Relaxed point defects in CuInHg2S4 (I-42m)

Each is one defect in a periodic cell, named by the atoms that it adds and removes. Nearby atoms may have rearranged, and its site needn't be the most stable one. Unless it was free, the lattice is the bulk crystal's, which may come from another functional.

One S vacancy (Cu6Hg12In6S23, charge +2), relaxed in r2SCAN:
47
Lattice="2.8404 -8.5213 -5.8287 2.8404 8.5213 -5.8287 8.5213 -2.8404 5.8287" pbc="T T T"
Hg 5.622 -2.826 -8.889
Hg 8.819 -0.376 -8.381
Hg 5.331 3.148 -8.394
S 4.175 -4.156 -7.147
S 7.089 -1.605 -7.123
S 4.132 1.403 -7.138
In 6.115 -5.254 -6.188
Cu 2.864 2.834 -5.85
Cu 8.495 -2.881 -5.792
Cu 2.884 -2.81 -5.803
In 5.696 -0.005 -5.798
In 11.399 -0.013 -5.753
In 5.673 5.701 -5.767
S 12.794 -4.157 -4.537
S 4.171 -1.477 -4.494
S 9.833 -1.5 -4.53
S 7.238 1.469 -4.546
S 4.185 4.15 -4.516
S 7.233 -4.149 -4.354
Hg 5.779 2.813 -2.992
Hg 8.613 -5.771 -2.879
Hg 11.239 -2.872 -2.928
Hg 5.613 -2.757 -2.875
Hg 8.527 -0.013 -2.881
Hg 2.808 0.064 -2.935
S 10.015 -9.984 -1.35
S 1.383 -1.35 -1.35
S 7.057 -7.034 -1.282
S 10.028 -4.371 -1.276
S 4.356 -4.321 -1.272
S 7.02 -1.333 -1.298
S 4.381 1.334 -1.322
S 10.053 1.334 -1.332
S 6.995 4.348 -1.333
Cu 11.007 5.318 -0.406
Cu 5.698 -5.694 -0.02
In 8.53 -2.833 -0.002
Cu 5.728 0.027 0.009
In 8.508 2.823 -0.049
S 10.086 -7.016 1.323
S 7.005 -4.337 1.283
S 4.336 -1.27 1.307
S 10.034 -1.317 1.287
S 7.056 1.333 1.312
Hg 8.469 -5.654 2.88
Hg 5.686 -2.866 2.89
Hg 8.562 -0.032 2.891

One S vacancy (Cu6Hg12In6S23, charge -2), loosely relaxed in r2SCAN:
47
Lattice="2.8404 -8.5213 -5.8287 2.8404 8.5213 -5.8287 8.5213 -2.8404 5.8287" pbc="T T T"
Hg 5.764 -2.801 -8.721
Hg 8.151 0.343 -8.675
S 4.143 -4.026 -7.235
S 4.294 1.567 -7.18
S 7.219 -1.553 -7.038
Cu 2.889 2.843 -5.875
Cu 8.548 -2.923 -5.771
In 5.675 -0.018 -5.835
In 5.222 -5.882 -5.697
S 7.13 -4.247 -4.566
S 12.829 -4.166 -4.519
S 4.189 -1.519 -4.499
S 9.903 -1.52 -4.487
S 7.196 1.5 -4.52
S 4.201 4.221 -4.543
Hg 3.479 -6.247 -3.218
Hg 8.439 -5.63 -2.918
Hg 5.73 -2.966 -2.912
Hg 8.491 -0.033 -2.918
Hg 2.974 0.084 -2.937
Hg 5.641 2.804 -2.908
Hg 11.389 -2.792 -2.792
S 10.063 -9.953 -1.368
S 1.393 -1.321 -1.373
S 7.028 4.367 -1.351
S 4.331 -4.336 -1.282
S 9.999 -4.346 -1.268
S 6.971 -1.33 -1.283
S 10.031 1.342 -1.341
S 4.301 1.412 -1.283
S 7.131 -7.007 -1.197
Cu 11.057 5.377 -0.346
Cu 5.711 -5.629 0.036
In 2.89 -2.787 0.006
In 8.5 -2.826 0.019
Cu 5.582 0.014 -0.004
In 8.512 2.85 -0.032
In 8.618 -8.509 0.087
Cu 11.328 -5.724 0.051
S 10.043 -1.324 1.281
S 6.991 1.37 1.272
S 7.045 -4.313 1.41
S 4.176 -1.155 1.412
S 10.254 -7.206 1.467
Hg 8.656 -5.787 2.845
Hg 5.602 -2.694 2.869
Hg 8.608 0.137 2.853

One S vacancy (Cu6Hg12In6S23, charge -1, atomic moments summing to 0.7 μB), relaxed in r2SCAN:
47
Lattice="2.8404 -8.5213 -5.8287 2.8404 8.5213 -5.8287 8.5213 -2.8404 5.8287" pbc="T T T"
Hg 5.743 -2.846 -8.697
S 4.364 1.594 -7.26
S 4.163 -4.114 -7.149
S 7.215 -1.491 -7.104
Cu 2.936 2.838 -5.926
Cu 8.564 -2.838 -5.818
In 5.669 0.009 -5.837
In 5.458 -5.706 -5.592
S 12.808 -4.21 -4.469
S 7.201 -4.142 -4.498
S 4.182 -1.492 -4.494
S 9.895 -1.501 -4.485
S 7.175 1.518 -4.498
S 4.184 4.188 -4.524
Hg 3.485 -6.2 -3.364
Hg 5.338 -8.209 -2.986
Hg 8.496 -5.653 -2.885
Hg 5.674 -2.895 -2.858
Hg 8.484 -0.014 -2.912
Hg 2.915 0.081 -2.909
Hg 5.622 2.803 -2.867
Hg 11.385 -2.764 -2.79
S 10.041 -9.985 -1.37
S 1.362 -1.347 -1.356
S 7.069 -7.016 -1.252
S 4.309 -4.361 -1.313
S 10.024 -4.332 -1.263
S 6.981 -1.311 -1.259
S 10.034 1.339 -1.347
S 7.025 4.347 -1.337
S 4.258 1.403 -1.205
Cu 10.975 5.3 -0.356
In 8.575 -8.51 0.043
Cu 5.686 -5.641 0.016
In 2.866 -2.835 0.005
In 8.508 -2.824 0.026
Cu 5.594 0.009 0.043
In 8.512 2.826 -0.019
Cu 11.33 -5.717 0.062
S 10.079 -1.313 1.257
S 7.002 1.355 1.314
S 10.213 -7.209 1.428
S 7.04 -4.329 1.382
S 4.18 -1.208 1.403
Hg 8.634 -5.785 2.836
Hg 5.604 -2.749 2.863
Hg 8.622 0.079 2.864

One Hg vacancy (Cu6Hg11In6S24, charge -2), relaxed in r2SCAN:
47
Lattice="2.8404 -8.5213 -5.8287 2.8404 8.5213 -5.8287 8.5213 -2.8404 5.8287" pbc="T T T"
Hg 5.7 -2.797 -8.737
S 4.187 -4.167 -7.161
S 4.343 1.646 -7.201
S 7.193 -1.457 -7.137
In 5.63 0.055 -5.858
Cu 2.9 2.801 -5.87
Cu 2.879 -8.482 -5.784
In 5.618 -5.724 -5.779
Cu 8.529 -2.813 -5.832
S 4.041 -7.045 -4.459
S 7.159 -4.162 -4.537
S 12.843 -4.157 -4.503
S 4.186 -1.521 -4.534
S 9.893 -1.5 -4.518
S 7.199 1.495 -4.502
S 4.171 4.194 -4.508
Hg 5.528 -8.388 -3.008
Hg 8.487 -5.647 -2.904
Hg 2.834 -0.056 -2.912
Hg 8.531 -0.023 -2.905
Hg 5.673 2.836 -2.923
Hg 5.531 -3.006 -2.839
Hg 11.483 -2.662 -2.806
S 4.2 -4.488 -1.373
S 10.017 -10.034 -1.318
S 7.014 -7.035 -1.323
S 10.04 -4.315 -1.343
S 1.327 -1.367 -1.296
S 6.997 -1.382 -1.339
S 4.327 1.338 -1.313
S 10.033 1.341 -1.311
S 7.024 4.342 -1.317
In 8.569 -8.462 0.036
Cu 11.305 -5.72 0.021
Cu 5.652 -5.638 -0.032
In 2.898 -2.895 -0.045
In 8.512 -2.858 0.001
Cu 5.675 -0.023 -0.004
In 8.539 2.845 0.007
S 7.04 -4.373 1.333
S 4.304 -1.331 1.333
S 10.031 -1.344 1.303
S 7.01 1.344 1.309
S 10.146 -7.157 1.365
Hg 8.695 -5.809 2.841
Hg 5.694 -2.824 2.887
Hg 8.526 -0.01 2.921

One Hg vacancy (Cu6Hg11In6S24, charge -1, atomic moments summing to 0.8 μB), relaxed in r2SCAN:
47
Lattice="2.8404 -8.5213 -5.8287 2.8404 8.5213 -5.8287 8.5213 -2.8404 5.8287" pbc="T T T"
Hg 5.705 -2.774 -8.733
S 4.186 -4.16 -7.168
S 4.334 1.65 -7.196
S 7.192 -1.452 -7.129
In 5.625 0.055 -5.854
Cu 2.888 -8.488 -5.808
In 5.623 -5.711 -5.794
Cu 8.531 -2.807 -5.827
Cu 2.901 2.803 -5.849
S 4.059 -7.078 -4.486
S 7.158 -4.161 -4.537
S 12.843 -4.155 -4.511
S 4.19 -1.531 -4.519
S 9.895 -1.492 -4.518
S 7.187 1.5 -4.498
S 4.166 4.195 -4.491
Hg 5.538 -8.389 -2.976
Hg 8.501 -5.649 -2.931
Hg 2.839 -0.051 -2.917
Hg 8.528 -0.022 -2.904
Hg 5.672 2.835 -2.91
Hg 5.546 -3.019 -2.833
Hg 11.492 -2.651 -2.814
S 4.196 -4.497 -1.371
S 10.046 -4.325 -1.351
S 10.014 -10.033 -1.334
S 7.018 -7.013 -1.329
S 1.337 -1.374 -1.295
S 6.996 -1.384 -1.334
S 4.322 1.332 -1.313
S 10.035 1.333 -1.31
S 7.018 4.344 -1.315
In 8.567 -8.464 0.028
Cu 11.302 -5.715 0.017
Cu 5.652 -5.626 -0.023
In 2.898 -2.907 -0.023
In 8.518 -2.864 -0.007
Cu 5.666 -0.033 -0.009
In 8.535 2.846 0.001
S 7.043 -4.377 1.341
S 10.027 -1.354 1.305
S 4.299 -1.324 1.337
S 7.012 1.336 1.297
S 10.146 -7.134 1.359
Hg 8.671 -5.818 2.859
Hg 5.669 -2.832 2.887
Hg 8.529 -0.001 2.911

One In vacancy (Cu6Hg12In5S24, charge -3), loosely relaxed in r2SCAN:
47
Lattice="2.8404 -8.5213 -5.8287 2.8404 8.5213 -5.8287 8.5213 -2.8404 5.8287" pbc="T T T"
Cu 5.672 0.006 -11.608
Hg 5.857 -2.722 -8.645
Hg 8.381 -0.148 -8.643
Hg 5.568 2.734 -8.597
S 4.176 -4.175 -7.153
S 7.119 -1.433 -6.994
S 4.268 1.424 -6.985
Cu 8.486 -2.836 -5.894
Cu 2.871 2.801 -5.881
In 5.676 -5.681 -5.836
Cu 2.87 -2.803 -5.778
In 11.327 -0.008 -5.803
Cu 8.533 2.82 -5.772
In 5.687 5.656 -5.826
S 4.254 -1.417 -4.68
S 7.125 1.439 -4.68
S 4.191 -7.158 -4.487
S 7.17 -4.181 -4.521
S 12.839 -4.191 -4.469
S 9.852 -1.545 -4.514
S 4.149 4.194 -4.517
Hg 5.801 2.706 -3.061
Hg 5.499 -2.722 -3.026
Hg 2.975 -0.163 -3.02
Hg 8.396 0.14 -3.046
Hg 8.502 -5.647 -2.914
Hg 11.392 2.819 -2.896
Hg 8.481 5.678 -2.918
Hg 11.463 -2.622 -2.813
S 7.039 -1.355 -1.363
S 4.322 1.355 -1.354
S 10.009 -10.024 -1.31
S 7.029 -7.03 -1.333
S 4.388 -4.323 -1.315
S 10.034 -4.343 -1.334
S 1.353 -1.313 -1.302
S 10.007 1.316 -1.325
S 7.001 4.304 -1.33
Cu 5.686 0.002 -0.052
In 8.548 -2.821 -0.033
In 8.545 2.853 0
S 10.038 -7.047 1.314
S 7.055 -4.319 1.319
S 4.332 -1.312 1.304
S 10.027 -1.342 1.322
S 7.018 1.339 1.296
Hg 8.552 0.001 2.914

One In vacancy (Cu6Hg12In5S24, charge -2, atomic moments summing to 0.8 μB), relaxed in r2SCAN:
47
Lattice="2.8404 -8.5213 -5.8287 2.8404 8.5213 -5.8287 8.5213 -2.8404 5.8287" pbc="T T T"
Cu 5.677 0.006 -11.605
Hg 8.405 -0.128 -8.66
Hg 5.81 -2.733 -8.649
Hg 5.587 2.75 -8.62
S 4.17 -4.173 -7.149
S 7.173 -1.491 -7.029
S 4.229 1.481 -7.001
Cu 8.521 -2.866 -5.878
In 5.675 -5.681 -5.834
Cu 2.872 -2.796 -5.772
In 11.334 -0.006 -5.812
Cu 8.54 2.824 -5.779
In 5.685 5.656 -5.832
S 4.261 -1.408 -4.692
S 7.133 1.452 -4.682
S 4.19 -7.163 -4.478
S 7.16 -4.179 -4.509
S 12.845 -4.187 -4.466
S 9.861 -1.542 -4.507
S 4.159 4.19 -4.496
Hg 5.483 -2.708 -3.016
Hg 2.975 -0.167 -3.02
Hg 8.374 0.124 -3.045
Hg 5.786 2.673 -3.046
Hg 8.513 -5.651 -2.913
Hg 11.458 -2.652 -2.807
S 7.031 -1.352 -1.361
S 10.013 -10.032 -1.306
S 7.027 -7.027 -1.332
S 4.384 -4.328 -1.314
S 10.032 -4.341 -1.333
S 1.352 -1.314 -1.3
S 4.316 1.348 -1.35
S 10.006 1.318 -1.34
S 7.01 4.299 -1.346
In 8.54 -2.819 -0.034
Cu 5.683 -0.001 -0.049
Cu 11.371 -0.004 -0.028
In 8.544 2.846 0.012
S 10.041 -7.048 1.313
S 7.056 -4.321 1.322
S 4.329 -1.317 1.301
S 10.018 -1.338 1.33
S 7.012 1.335 1.296
Hg 8.567 -5.688 2.924
Hg 5.656 -2.829 2.899
Hg 8.537 0.009 2.922

One interstitial S atom (Cu6Hg12In6S25, charge -2), loosely relaxed in r2SCAN:
49
Lattice="2.8404 -8.5213 -5.8287 2.8404 8.5213 -5.8287 8.5213 -2.8404 5.8287" pbc="T T T"
Hg 8.553 -0.173 -8.774
Hg 5.68 2.724 -8.759
Hg 5.601 -2.783 -8.47
S 7.158 -1.521 -7.086
S 4.1 1.578 -7.122
S 4.159 -4.195 -6.571
Cu 8.596 -2.894 -5.855
Cu 8.481 2.771 -5.938
In 11.371 -0.039 -5.791
In 5.598 0.058 -5.837
In 5.792 -5.684 -5.687
Cu 2.757 -2.706 -5.63
S 4.496 4.187 -4.675
S 12.853 -3.87 -4.599
S 7.162 1.485 -4.57
S 4.272 -7.26 -4.468
S 7.351 -4.202 -4.453
S 9.849 -1.519 -4.527
S 4.107 -1.33 -4.433
Hg 5.685 -2.815 -3.2
Hg 8.493 0.009 -2.967
Hg 11.309 2.845 -2.954
Hg 8.498 5.601 -2.955
Hg 8.611 -5.918 -2.91
Hg 11.38 -2.871 -2.858
Hg 2.551 0.22 -2.913
Hg 5.704 2.922 -2.901
S 4.464 -4.366 -1.522
S 10.032 -9.998 -1.398
S 10.025 -4.482 -1.379
S 6.973 -1.403 -1.45
S 4.24 1.373 -1.434
S 9.974 1.358 -1.447
S 7.008 -7.133 -1.334
S 1.346 -1.38 -1.335
S 7.117 4.303 -1.298
In 8.409 -3.007 -0.179
In 3.008 -2.871 -0.168
Cu 5.558 -0.069 -0.248
Cu 0.089 0.096 -0.074
Cu 11.222 0.185 0.138
In 8.623 2.801 0.201
S 9.897 -1.584 1.048
S 6.742 1.344 1.044
S 6.94 -4.421 1.224
S 4.407 -1.37 1.239
S 9.984 -7.049 1.369
S 10.03 1.37 1.816
Hg 8.387 0.124 3.06

One interstitial S atom (Cu6Hg12In6S25, charge -1, atomic moments summing to 0.8 μB), loosely relaxed in r2SCAN:
49
Lattice="2.8404 -8.5213 -5.8287 2.8404 8.5213 -5.8287 8.5213 -2.8404 5.8287" pbc="T T T"
Hg 8.542 -0.103 -8.807
Hg 5.64 2.811 -8.749
Hg 5.644 -2.721 -8.555
S 7.171 -1.497 -7.113
S 4.096 1.564 -7.106
S 4.08 -4.153 -6.746
Cu 8.575 -2.884 -5.88
Cu 8.476 2.77 -5.906
In 5.681 -5.668 -5.777
In 5.609 0.034 -5.822
In 11.366 -0.032 -5.822
Cu 2.809 2.941 -5.641
S 4.578 4.158 -4.653
S 9.832 -1.512 -4.554
S 7.162 1.467 -4.554
S 4.209 -7.208 -4.467
S 7.263 -4.197 -4.543
S 12.856 -3.901 -4.536
S 4.112 -1.403 -4.477
Hg 5.697 -2.822 -3.128
Hg 8.497 -0.008 -2.964
Hg 8.468 -5.816 -2.949
Hg 11.305 -2.824 -2.872
Hg 2.69 0.137 -2.925
Hg 5.764 2.875 -2.85
Hg 8.488 5.606 -2.924
S 4.461 -4.377 -1.494
S 10.032 -10.02 -1.378
S 9.984 -4.459 -1.407
S 6.964 -1.377 -1.42
S 10.002 1.323 -1.448
S 4.264 1.376 -1.388
S 6.991 -7.113 -1.335
S 1.35 -1.36 -1.336
S 7.131 4.277 -1.256
In 8.394 -3.004 -0.173
In 3.011 -2.838 -0.182
Cu 5.597 -0.02 -0.154
Cu 0.072 0.076 -0.053
Cu 11.239 -5.572 0.142
In 8.671 2.768 0.202
S 9.891 -1.62 1.115
S 6.932 -4.414 1.247
S 6.825 1.326 1.177
S 4.398 -1.366 1.262
S 9.956 -7.03 1.355
S 10.183 1.28 1.75
Hg 8.466 -5.637 2.896
Hg 8.378 0.085 2.999

One interstitial Cu atom (Cu7Hg12In6S24, charge +1), loosely relaxed in r2SCAN:
49
Lattice="2.8404 -8.5213 -5.8287 2.8404 8.5213 -5.8287 8.5213 -2.8404 5.8287" pbc="T T T"
Hg 5.694 -2.785 -8.789
Hg 8.508 -0.056 -8.77
S 4.286 -4.133 -7.095
S 7.144 -1.466 -7.138
S 4.161 1.564 -7.15
Cu 2.838 -8.475 -5.82
In 5.744 -5.688 -5.785
Cu 2.886 -2.852 -5.806
Cu 8.493 -2.787 -5.84
In 5.647 0.048 -5.835
In 11.344 0.004 -5.808
S 4.196 -7.168 -4.525
S 7.253 -4.182 -4.506
S 12.867 -4.091 -4.491
S 4.187 -1.491 -4.505
S 9.831 -1.489 -4.512
S 7.162 1.537 -4.533
S 4.164 4.209 -4.525
Hg 8.499 0.051 -2.961
Hg 2.881 -5.683 -2.903
Hg 5.724 -2.849 -2.932
Hg 11.339 -2.767 -2.894
Hg 5.68 2.879 -2.941
Hg 8.456 -5.626 -2.799
Hg 3.013 -0.151 -2.716
S 6.968 4.48 -1.411
S 9.949 -10.08 -1.307
S 6.998 -7.062 -1.332
S 10.1 -4.385 -1.333
S 4.364 -4.321 -1.327
S 7.093 -1.379 -1.317
S 1.3 -1.346 -1.288
S 4.418 1.372 -1.301
S 9.923 1.398 -1.269
Cu 5.68 -5.696 -0.038
In 8.56 -2.943 -0.009
In 2.856 -2.839 0
Cu 5.804 0.034 -0.021
Cu 11.345 0.032 0.022
In 8.475 3.093 -0.049
Cu 8.832 0.226 0.688
S 4.364 -1.275 1.242
S 10.049 -7.04 1.299
S 7.027 -4.406 1.299
S 10.103 -1.471 1.317
S 7.071 1.459 1.253
Hg 5.676 -2.825 2.765
Hg 8.588 -5.696 2.895
Hg 8.581 -0.049 3.254

One interstitial Hg atom (Cu6Hg13In6S24, charge +2), relaxed in r2SCAN:
49
Lattice="2.8404 -8.5213 -5.8287 2.8404 8.5213 -5.8287 8.5213 -2.8404 5.8287" pbc="T T T"
Hg 5.82 -2.714 -8.973
Hg 8.465 -0.119 -8.755
S 4.223 1.55 -7.236
S 7.119 -1.523 -7.136
S 4.512 -4.033 -7.02
In 5.648 0.047 -5.852
Cu 2.926 -2.859 -5.788
Cu 8.51 -2.805 -5.848
In 5.905 -5.708 -5.7
In 11.179 0.005 -5.709
S 4.236 -7.177 -4.57
S 7.172 1.53 -4.558
S 4.19 4.182 -4.615
S 12.835 -4.108 -4.529
S 4.188 -1.456 -4.49
S 7.346 -4.179 -4.435
S 9.736 -1.507 -4.434
Hg 2.932 -5.674 -2.959
Hg 5.715 -2.837 -2.99
Hg 5.736 2.935 -2.994
Hg 11.354 -2.76 -2.927
Hg 8.422 0.088 -2.886
Hg 8.457 -5.694 -2.702
Hg 2.972 -0.107 -2.715
Hg 11.388 -8.506 -1.479
S 7.008 4.548 -1.472
S 10.181 -4.448 -1.388
S 4.372 -4.302 -1.372
S 4.433 1.42 -1.396
S 9.999 1.413 -1.356
S 9.737 -10.144 -1.269
S 6.922 -7.083 -1.334
S 7.06 -1.395 -1.31
S 1.27 -1.307 -1.33
In 8.586 -3.01 -0.165
In 8.538 3.097 -0.202
Cu 5.648 -5.672 -0.054
In 2.841 -2.817 -0.094
Cu 11.378 0.042 -0.112
Cu 5.73 0.052 -0.104
Cu 11.33 -11.301 -0.009
S 10.25 -1.593 1.136
S 6.918 1.629 1.117
S 7.084 -4.422 1.222
S 4.316 -1.231 1.183
S 10.029 -7.059 1.26
Hg 8.636 0.066 1.402
Hg 5.631 -2.882 2.529
Hg 8.601 -5.702 2.873

One interstitial In atom (Cu6Hg12In7S24, charge +3), loosely relaxed in r2SCAN:
49
Lattice="2.8404 -8.5213 -5.8287 2.8404 8.5213 -5.8287 8.5213 -2.8404 5.8287" pbc="T T T"
Hg 5.766 -2.761 -8.795
Hg 8.487 -0.057 -8.788
Hg 5.723 2.77 -8.692
S 4.344 -4.115 -7.125
S 7.152 -1.45 -7.122
S 4.128 1.562 -7.133
In 5.633 0.045 -5.862
Cu 2.85 -8.474 -5.823
In 5.729 -5.722 -5.807
Cu 2.882 -2.922 -5.847
Cu 8.491 -2.77 -5.844
In 11.373 -0.034 -5.83
Cu 8.497 2.776 -5.847
In 5.688 5.656 -5.822
S 4.091 -1.45 -4.569
S 4.195 -7.177 -4.526
S 7.219 -4.157 -4.541
S 12.911 -4.06 -4.457
S 9.906 -1.576 -4.522
S 7.062 1.585 -4.532
S 4.136 4.192 -4.54
Hg 8.528 0.051 -3.3
Hg 5.414 -3.046 -3.154
Hg 5.615 2.935 -2.909
Hg 11.38 -2.824 -2.829
Hg 8.212 -5.535 -2.737
Hg 3.105 -0.203 -2.647
S 10.09 -4.497 -1.386
S 7.125 -1.504 -1.353
S 6.942 4.483 -1.391
S 9.971 -10.11 -1.332
S 6.965 -7.116 -1.294
S 4.38 -4.345 -1.306
S 1.313 -1.344 -1.277
S 4.448 1.366 -1.286
S 9.913 1.496 -1.35
In 8.544 -3.193 0.006
Cu 5.731 0.021 0.037
In 8.524 -0.011 0
Cu 11.318 0.025 0.009
In 8.496 3.216 -0.004
S 10.103 -7.117 1.285
S 4.343 -1.315 1.267
S 6.971 -4.497 1.37
S 9.942 -1.485 1.355
S 7.122 1.476 1.357
Hg 8.826 -5.563 2.744
Hg 5.66 -2.819 2.798
Hg 8.531 0.051 3.319

One interstitial In atom (Cu6Hg12In7S24, charge +1), loosely relaxed in r2SCAN:
49
Lattice="2.8404 -8.5213 -5.8287 2.8404 8.5213 -5.8287 8.5213 -2.8404 5.8287" pbc="T T T"
Hg 5.653 -2.798 -8.866
Hg 8.435 -0.063 -8.682
S 4.231 1.506 -7.281
S 7.093 -1.535 -7.149
S 4.584 -3.913 -6.644
Cu 8.48 -2.836 -5.857
In 5.606 0.006 -5.826
Cu 2.809 -2.773 -5.665
In 11.154 0.002 -5.71
In 5.963 -5.749 -5.635
S 4.23 -7.19 -4.556
S 12.792 -4.119 -4.572
S 7.177 1.501 -4.587
S 4.211 4.218 -4.638
S 7.461 -4.267 -4.38
S 9.725 -1.532 -4.445
S 4.153 -1.403 -4.386
Hg 5.743 -2.909 -3.135
Hg 2.935 -5.656 -2.965
Hg 5.733 2.91 -3.028
Hg 8.802 -6.051 -2.929
Hg 11.292 -2.853 -2.892
Hg 8.409 0.046 -2.875
Hg 2.718 0.123 -2.847
S 4.362 1.406 -1.453
S 6.988 4.549 -1.503
Hg 11.398 -8.312 -1.45
S 7.008 -7.033 -1.379
S 10.076 -4.514 -1.385
S 4.385 -4.297 -1.395
S 6.969 -1.429 -1.398
S 9.968 1.408 -1.36
S 9.801 -10.059 -1.26
S 1.272 -1.28 -1.329
In 8.457 -3.005 -0.208
Cu 5.593 -0.056 -0.195
Cu 11.438 0.026 -0.165
In 8.41 3.043 -0.182
Cu 5.657 -5.695 -0.095
In 2.863 -2.798 -0.127
Cu 11.31 -11.295 -0.004
S 10.175 -1.663 0.937
S 7.006 1.292 0.97
S 7.014 -4.414 1.24
S 4.262 -1.227 1.215
S 9.963 -7.059 1.32
In 9.505 0.644 1.727
Hg 5.66 -2.788 2.582
Hg 8.554 -5.637 2.904

One interstitial In atom (Cu6Hg12In7S24, charge +2, atomic moments summing to 0.7 μB), loosely relaxed in r2SCAN:
49
Lattice="2.8404 -8.5213 -5.8287 2.8404 8.5213 -5.8287 8.5213 -2.8404 5.8287" pbc="T T T"
Hg 5.761 -2.694 -8.96
Hg 8.462 -0.07 -8.709
S 4.191 1.523 -7.251
S 7.085 -1.528 -7.16
S 4.489 -4.025 -6.868
Cu 8.479 -2.819 -5.871
In 5.601 0.019 -5.845
In 5.922 -5.751 -5.653
Cu 2.857 -2.832 -5.73
In 11.133 0.002 -5.728
S 4.207 -7.19 -4.555
S 12.774 -4.103 -4.579
S 7.177 1.494 -4.594
S 4.21 4.194 -4.632
S 4.192 -1.492 -4.45
S 9.709 -1.525 -4.454
S 7.388 -4.224 -4.429
Hg 2.901 -5.668 -2.954
Hg 5.752 -2.906 -3.008
Hg 5.738 2.874 -3.031
Hg 8.692 -5.871 -2.881
Hg 11.284 -2.805 -2.909
Hg 8.413 0.053 -2.883
Hg 2.908 -0.041 -2.791
S 6.949 4.558 -1.53
Hg 11.354 -8.503 -1.445
S 6.987 -7.034 -1.392
S 10.103 -4.446 -1.351
S 4.363 -4.322 -1.378
S 4.421 1.401 -1.397
S 9.96 1.417 -1.353
S 9.708 -10.147 -1.278
S 7.015 -1.402 -1.344
S 1.271 -1.288 -1.332
In 8.411 3.096 -0.244
Cu 5.662 -5.7 -0.09
In 8.509 -2.958 -0.132
In 2.854 -2.8 -0.122
Cu 5.708 0.014 -0.127
Cu 11.37 0.002 -0.113
Cu 11.301 -11.294 -0.016
S 7.075 1.374 1.084
S 7.047 -4.442 1.228
S 10.14 -1.594 1.16
S 4.279 -1.215 1.191
S 9.97 -7.081 1.282
In 9.486 0.737 1.689
Hg 5.624 -2.857 2.499
Hg 8.594 -5.663 2.892

S in place of one Cu atom (Cu5Hg12In6S25, charge +3), relaxed in r2SCAN:
48
Lattice="2.8404 -8.5213 -5.8287 2.8404 8.5213 -5.8287 8.5213 -2.8404 5.8287" pbc="T T T"
S 5.657 -0.03 -11.338
Hg 8.721 -0.287 -8.602
Hg 5.418 3.112 -8.615
Hg 5.928 -3.079 -8.539
S 4.137 -4.246 -7.169
S 4.194 1.525 -7.093
S 7.2 -1.521 -7.045
In 5.641 -5.755 -5.889
Cu 8.484 -2.922 -5.77
In 5.689 0.015 -5.772
In 11.242 0.086 -5.84
Cu 8.479 2.813 -5.833
Cu 2.859 2.877 -5.824
S 4.187 -1.548 -4.563
S 7.101 -4.268 -4.527
S 9.81 -1.498 -4.532
S 7.179 1.513 -4.481
S 4.215 4.177 -4.521
S 4.014 -7.354 -4.332
S 13.011 -4.051 -4.304
Hg 2.875 0.019 -3.053
Hg 8.512 -5.692 -2.931
Hg 5.693 -2.819 -2.926
Hg 8.491 0.03 -2.885
Hg 5.716 2.822 -2.862
Hg 11.142 -2.586 -2.747
S 9.783 -9.801 -1.515
S 1.563 -1.515 -1.507
S 6.929 -6.974 -1.381
S 4.385 -4.394 -1.367
S 10.019 -4.357 -1.349
S 7.02 -1.343 -1.332
S 4.319 1.292 -1.341
S 10.081 1.363 -1.339
S 7.04 4.397 -1.312
Cu 11.394 -5.674 -0.081
In 8.569 2.873 -0.112
In 2.942 -2.896 -0.009
In 8.515 -2.844 -0.007
Cu 5.754 0.078 -0.044
S 10.014 -6.996 1.218
S 4.379 -1.282 1.227
S 6.991 -4.36 1.262
S 10.029 -1.314 1.27
S 7.061 1.435 1.252
Hg 8.494 -5.647 2.844
Hg 5.678 -2.867 2.819
Hg 8.481 -0.008 2.799

S in place of one Cu atom (Cu5Hg12In6S25, charge +1), loosely relaxed in r2SCAN:
48
Lattice="2.8404 -8.5213 -5.8287 2.8404 8.5213 -5.8287 8.5213 -2.8404 5.8287" pbc="T T T"
Hg 5.65 -2.81 -8.867
Hg 8.672 -0.314 -8.602
Hg 5.399 2.957 -8.58
S 4.203 -4.122 -7.173
S 7.117 -1.555 -7.135
S 4.105 1.416 -7.113
In 5.747 -5.59 -5.912
Cu 2.873 -2.829 -5.828
Cu 8.514 -2.793 -5.795
In 5.696 0.01 -5.802
Cu 2.823 2.798 -5.794
Cu 8.547 2.762 -5.776
In 5.803 5.49 -5.794
In 11.239 0.085 -5.663
S 4.083 -7.037 -4.658
S 7.2 -4.159 -4.506
S 12.76 -4.213 -4.492
S 4.204 -1.514 -4.533
S 7.185 1.477 -4.465
S 4.189 4.115 -4.501
S 9.823 -1.506 -4.437
Hg 8.503 -5.673 -2.899
Hg 11.303 -2.985 -2.884
Hg 5.627 -2.864 -2.923
Hg 2.872 0.009 -2.949
Hg 5.703 2.846 -2.874
Hg 8.505 5.557 -2.924
Hg 8.472 -0.018 -2.829
Hg 11.329 2.818 -2.818
S 9.959 -9.674 -1.387
S 1.638 -1.608 -1.427
S 6.97 -7.051 -1.339
S 4.42 -4.5 -1.35
S 9.962 -4.392 -1.251
S 6.968 -1.395 -1.297
S 4.336 1.337 -1.334
S 10 1.305 -1.266
S 7.013 4.391 -1.286
S 0.323 0.666 -0.497
In 8.489 -2.847 0.029
Cu 5.65 -0.011 -0.05
In 8.488 2.835 0.017
S 10.024 -6.973 1.318
S 7.037 -4.395 1.35
S 4.387 -1.378 1.299
S 9.993 -1.367 1.344
S 6.921 1.355 1.258
Hg 8.628 0.253 2.743
